Relaxed structures: I4/mmm Sr3Ti2O7(001) on F-43m BN(100)

4 cells of Sr3Ti2O7(001) on 10 of BN(100), with [100] along [02-1]; the film is strained by +3.6% and +3.6% in the plane and −2.1% along its normal. The learned potential PET-MAD placed the film on the substrate, for up to three pairs of terminations. DFT then relaxed up to 6 Å on each side of the interface, with the rest of the substrate held and the rest of the film rigid, and the same atoms of each slab alone.

The strained slab of I4/mmm Sr3Ti2O7(001) alone (56 O, 24 Sr and 16 Ti atoms), relaxed in r2SCAN+rVV10:
96
Lattice="-2.5531 7.6592 0 -7.6592 -2.5531 0 0 0 30.72" pbc="T T F"
O -5.25 -1.306 6.57
O -1.214 -0.133 6.57
O -6.32 2.42 6.569
O -2.697 3.799 6.57
Sr -7.535 0.099 6.807
Sr -3.827 1.436 6.807
Sr -8.933 3.99 6.807
Sr -4.983 5.205 6.807
Ti -5.043 -1.162 8.43
O -3.215 -0.622 8.426
Ti -1.224 0.12 8.43
O -8.322 1.931 8.426
O -1.889 1.906 8.426
Ti -6.33 2.673 8.43
Ti -2.49 3.944 8.43
O -6.995 4.459 8.426
O -7.052 -1.904 8.524
O -5.718 0.62 8.524
O -4.5 3.202 8.524
O -3.165 5.726 8.524
O -5.095 -1.336 10.393
O -1.331 -0.026 10.393
Sr -7.634 0.057 10.418
Sr -3.799 1.331 10.418
O -6.438 2.527 10.393
O -2.542 3.77 10.393
Sr -8.905 3.884 10.418
Sr -5.082 5.163 10.418
O -7.025 -1.922 12.297
Ti -5.108 -1.282 12.333
O -3.195 -0.645 12.297
Ti -1.279 -0.005 12.333
O -5.749 0.631 12.297
O -8.302 1.908 12.297
O -1.919 1.908 12.297
Ti -6.385 2.548 12.333
O -4.472 3.185 12.297
Ti -2.555 3.825 12.333
O -7.025 4.461 12.297
O -3.196 5.738 12.297
Sr -7.661 -0.006 14.02
Sr -3.832 1.27 14.02
Sr -8.938 3.823 14.02
Sr -5.108 5.1 14.02
O -5.111 -1.282 14.245
O -1.281 -0.006 14.245
O -6.387 2.547 14.245
O -2.557 3.824 14.245
O -7.664 -0.007 16.472
O -3.835 1.269 16.472
O -8.941 3.822 16.472
O -5.111 5.099 16.472
Sr -5.108 -1.283 16.697
Sr -1.279 -0.007 16.697
Sr -6.385 2.546 16.697
Sr -2.555 3.823 16.697
O -7.026 -1.922 18.421
O -3.196 -0.646 18.421
Ti -7.662 -0.006 18.384
O -5.749 0.631 18.42
Ti -3.832 1.271 18.384
O -8.302 1.907 18.421
O -1.919 1.908 18.42
O -4.472 3.184 18.421
Ti -8.938 3.824 18.384
O -7.025 4.461 18.42
Ti -5.109 5.1 18.384
O -3.196 5.737 18.42
Sr -5.073 -1.209 20.3
O -7.686 -0.054 20.322
Sr -1.244 0.068 20.3
O -3.856 1.223 20.322
Sr -6.35 2.621 20.3
O -8.962 3.776 20.322
Sr -2.52 3.897 20.3
O -5.133 5.052 20.322
O -6.997 -1.934 22.245
O -3.167 -0.657 22.245
O -5.775 0.649 22.244
O -8.274 1.896 22.245
O -1.945 1.926 22.244
O -4.444 3.172 22.245
O -7.051 4.479 22.244
O -3.222 5.755 22.244
Ti -7.599 0.129 22.289
Ti -3.769 1.405 22.289
Ti -8.875 3.958 22.289
Ti -5.046 5.235 22.289
Sr -5.038 -1.132 23.913
Sr -1.209 0.144 23.913
Sr -6.315 2.697 23.913
Sr -2.485 3.974 23.913
O -7.702 -0.093 24.148
O -3.873 1.184 24.148
O -8.979 3.737 24.148
O -5.149 5.013 24.148
